Relaxed structures: Cu3Au(111) on Na2O(111) (antifluorite structure)

The metal film is strained to fit the substrate, and the learned potential PET-MAD placed it. DFT then relaxed the substrate's upper half and the film's two nearest planes, with the rest of the film rigid.

The interface (16 Au, 48 Cu, 42 Na and 21 O atoms), relaxed in r2SCAN+rVV10:
127
Lattice="-9.6836 3.3545 0 -7.7469 -6.709 0 0 0 28.5448" pbc="T T F"
Na -11.622 -4.474 5.5
Na -7.748 -4.474 5.5
Na -13.558 -1.12 5.5
Na -9.685 -1.12 5.5
Na -5.812 -1.12 5.5
Na -1.938 -1.12 5.5
Na -7.748 2.235 5.5
O -9.685 -5.593 6.307
O -15.495 -2.238 6.307
O -11.622 -2.238 6.307
O -7.748 -2.238 6.307
O -3.875 -2.238 6.307
O -9.685 1.116 6.307
O -5.812 1.116 6.307
Na -13.558 -3.356 7.095
Na -9.685 -3.356 7.095
Na -5.812 -3.356 7.095
Na -11.622 -0.002 7.095
Na -7.748 -0.002 7.095
Na -3.875 -0.002 7.095
Na -0.002 -0.002 7.095
Na -9.684 -5.591 8.681
Na -15.494 -2.237 8.681
Na -11.62 -2.237 8.681
Na -7.747 -2.237 8.681
Na -3.874 -2.237 8.681
Na -9.684 1.118 8.681
Na -5.81 1.118 8.681
O -13.557 -3.355 9.472
O -9.684 -3.355 9.472
O -5.81 -3.355 9.472
O -11.62 0 9.472
O -7.747 0 9.472
O -3.873 0 9.472
O 0 0 9.472
Na -11.621 -4.47 10.283
Na -7.749 -4.473 10.286
Na -13.554 -1.119 10.283
Na -9.685 -1.12 10.284
Na -5.81 -1.118 10.283
Na -1.935 -1.12 10.287
Na -7.747 2.237 10.286
Na -7.745 -6.709 11.917
Na -13.557 -3.353 11.917
Na -9.686 -3.355 11.922
Na -5.806 -3.363 11.907
Na -11.618 -0.001 11.922
Na -7.754 0.002 11.91
Na -3.867 0.008 11.908
O -11.619 -4.47 12.644
O -7.745 -4.473 12.646
O -13.555 -1.12 12.639
O -9.687 -1.118 12.643
O -5.809 -1.118 12.625
O -1.935 -1.115 12.647
O -7.747 2.236 12.645
Na -9.666 -5.59 13.608
Na -15.495 -2.248 13.606
Na -11.623 -2.236 13.613
Na -7.729 -2.238 13.571
Na -3.881 -2.217 13.568
Na -9.691 1.128 13.608
Na -5.817 1.107 13.577
Au -7.642 -6.582 16.345
Au -12.473 -4.901 16.374
Au -3.767 -3.237 16.406
Au -8.616 -1.545 16.396
Cu -14.899 -4.052 16.478
Cu -8.141 -4.071 16.472
Cu -10.521 -3.252 16.519
Cu -13.001 -2.398 16.521
Cu -6.177 -2.361 16.507
Cu -1.821 -1.561 16.466
Cu -11.02 -0.679 16.51
Cu -4.28 -0.716 16.514
Cu -6.653 0.103 16.521
Cu -10.049 -5.709 16.569
Cu -15.366 -1.577 16.558
Cu -9.125 0.962 16.562
Cu -13.45 -3.789 18.647
Cu -15.882 -2.953 18.65
Cu -10.061 2.096 18.648
Cu -8.598 -5.471 18.652
Cu -11.041 -4.626 18.668
Au -6.677 -3.784 18.68
Cu -9.092 -2.95 18.65
Au -11.514 -2.109 18.677
Cu -4.733 -2.114 18.656
Cu -13.932 -1.262 18.673
Cu -7.163 -1.271 18.656
Cu -9.572 -0.439 18.668
Au -2.798 -0.438 18.682
Cu -11.996 0.409 18.651
Cu -5.215 0.415 18.652
Au -7.637 1.248 18.684
Cu -7.156 -5.184 20.838
Au -9.577 -4.345 20.838
Cu -11.998 -3.507 20.838
Cu -5.22 -3.507 20.838
Au -14.419 -2.668 20.838
Cu -7.64 -2.668 20.838
Cu -10.061 -1.83 20.838
Cu -3.283 -1.83 20.838
Cu -12.482 -0.991 20.838
Au -5.704 -0.991 20.838
Cu -8.125 -0.152 20.838
Cu -1.346 -0.152 20.838
Au -10.546 0.686 20.838
Cu -3.767 0.686 20.838
Cu -6.188 1.525 20.838
Cu -8.609 2.363 20.838
Au -7.64 -6.582 22.984
Cu -10.061 -5.743 22.984
Au -12.482 -4.905 22.984
Cu -5.704 -4.905 22.984
Cu -14.903 -4.066 22.984
Cu -8.125 -4.066 22.984
Cu -10.545 -3.227 22.984
Au -3.767 -3.227 22.984
Cu -12.966 -2.389 22.984
Cu -6.188 -2.389 22.984
Au -8.609 -1.55 22.984
Cu -1.83 -1.55 22.984
Cu -11.03 -0.712 22.984
Cu -4.251 -0.712 22.984
Cu -6.672 0.127 22.984
Cu -9.093 0.966 22.984

The substrate's slab alone (42 Na and 21 O atoms), relaxed in r2SCAN+rVV10:
63
Lattice="-9.6836 3.3545 0 -7.7469 -6.709 0 0 0 28.5448" pbc="T T F"
Na -11.622 -4.474 5.5
Na -7.748 -4.474 5.5
Na -13.558 -1.12 5.5
Na -9.685 -1.12 5.5
Na -5.812 -1.12 5.5
Na -1.938 -1.12 5.5
Na -7.748 2.235 5.5
O -9.685 -5.593 6.307
O -15.495 -2.238 6.307
O -11.622 -2.238 6.307
O -7.748 -2.238 6.307
O -3.875 -2.238 6.307
O -9.685 1.116 6.307
O -5.812 1.116 6.307
Na -13.558 -3.356 7.095
Na -9.685 -3.356 7.095
Na -5.812 -3.356 7.095
Na -11.622 -0.002 7.095
Na -7.748 -0.002 7.095
Na -3.875 -0.002 7.095
Na -0.002 -0.002 7.095
Na -9.684 -5.591 8.681
Na -15.494 -2.237 8.681
Na -11.62 -2.237 8.681
Na -7.747 -2.237 8.681
Na -3.874 -2.237 8.681
Na -9.684 1.118 8.681
Na -5.81 1.118 8.681
O -13.557 -3.355 9.472
O -9.684 -3.355 9.472
O -5.81 -3.355 9.472
O -11.62 0 9.472
O -7.747 0 9.472
O -3.873 0 9.472
O 0 0 9.472
Na -11.621 -4.473 10.263
Na -7.747 -4.473 10.263
Na -13.557 -1.119 10.263
Na -9.684 -1.119 10.263
Na -5.811 -1.119 10.263
Na -1.937 -1.119 10.263
Na -7.747 2.236 10.263
Na -13.559 -3.356 11.848
Na -9.685 -3.356 11.848
Na -5.812 -3.356 11.848
Na -11.622 -0.001 11.848
Na -7.748 -0.001 11.848
Na -3.875 -0.001 11.848
Na -0.002 -0.001 11.848
O -11.622 -4.475 12.636
O -7.749 -4.475 12.636
O -13.559 -1.12 12.636
O -9.685 -1.12 12.636
O -5.812 -1.12 12.636
O -1.938 -1.12 12.636
O -7.749 2.234 12.636
Na -9.687 -5.593 13.443
Na -15.497 -2.238 13.443
Na -11.623 -2.238 13.443
Na -7.75 -2.238 13.443
Na -3.876 -2.238 13.443
Na -9.687 1.116 13.443
Na -5.813 1.116 13.443

The strained film alone (16 Au and 48 Cu atoms), relaxed in r2SCAN+rVV10:
64
Lattice="-9.6836 3.3545 0 -7.7469 -6.709 0 0 0 28.5448" pbc="T T F"
Au -7.638 -6.568 15.574
Au -12.48 -4.89 15.574
Au -3.764 -3.213 15.574
Au -8.606 -1.536 15.574
Cu -10.049 -5.701 15.683
Cu -5.681 -4.913 15.683
Cu -8.151 -4.058 15.683
Cu -14.89 -4.023 15.683
Cu -10.523 -3.236 15.683
Cu -12.993 -2.38 15.683
Cu -6.175 -2.346 15.683
Cu -1.808 -1.559 15.683
Cu -11.017 -0.669 15.683
Cu -4.277 -0.703 15.683
Cu -6.65 0.118 15.683
Cu -9.119 0.974 15.683
Cu -8.602 -5.453 17.821
Cu -11.03 -4.611 17.821
Cu -13.443 -3.776 17.821
Au -6.668 -3.772 17.844
Cu -15.872 -2.934 17.821
Cu -9.088 -2.929 17.82
Au -11.51 -2.095 17.844
Cu -4.728 -2.099 17.821
Cu -13.929 -1.252 17.82
Cu -7.157 -1.257 17.821
Cu -9.57 -0.421 17.821
Au -2.795 -0.418 17.844
Cu -11.998 0.42 17.821
Cu -5.214 0.426 17.82
Au -7.637 1.26 17.844
Cu -10.056 2.103 17.82
Cu -7.15 -5.167 20
Au -9.571 -4.329 20
Cu -11.992 -3.49 20
Cu -5.213 -3.49 20
Au -14.413 -2.651 20
Cu -7.634 -2.652 20
Cu -10.055 -1.813 20
Cu -3.277 -1.813 20
Cu -12.476 -0.974 20
Au -5.698 -0.974 20
Cu -8.118 -0.136 20
Cu -1.34 -0.136 20
Au -10.539 0.703 20
Cu -3.761 0.703 20
Cu -6.182 1.542 20
Cu -8.603 2.38 20
Au -7.634 -6.565 22.146
Cu -10.055 -5.726 22.146
Au -12.476 -4.888 22.146
Cu -5.698 -4.888 22.146
Cu -14.897 -4.049 22.146
Cu -8.118 -4.049 22.146
Cu -10.539 -3.211 22.146
Au -3.761 -3.211 22.146
Cu -12.96 -2.372 22.146
Cu -6.182 -2.372 22.146
Au -8.603 -1.533 22.146
Cu -1.824 -1.533 22.146
Cu -11.024 -0.695 22.146
Cu -4.245 -0.695 22.146
Cu -6.666 0.144 22.146
Cu -9.087 0.983 22.146
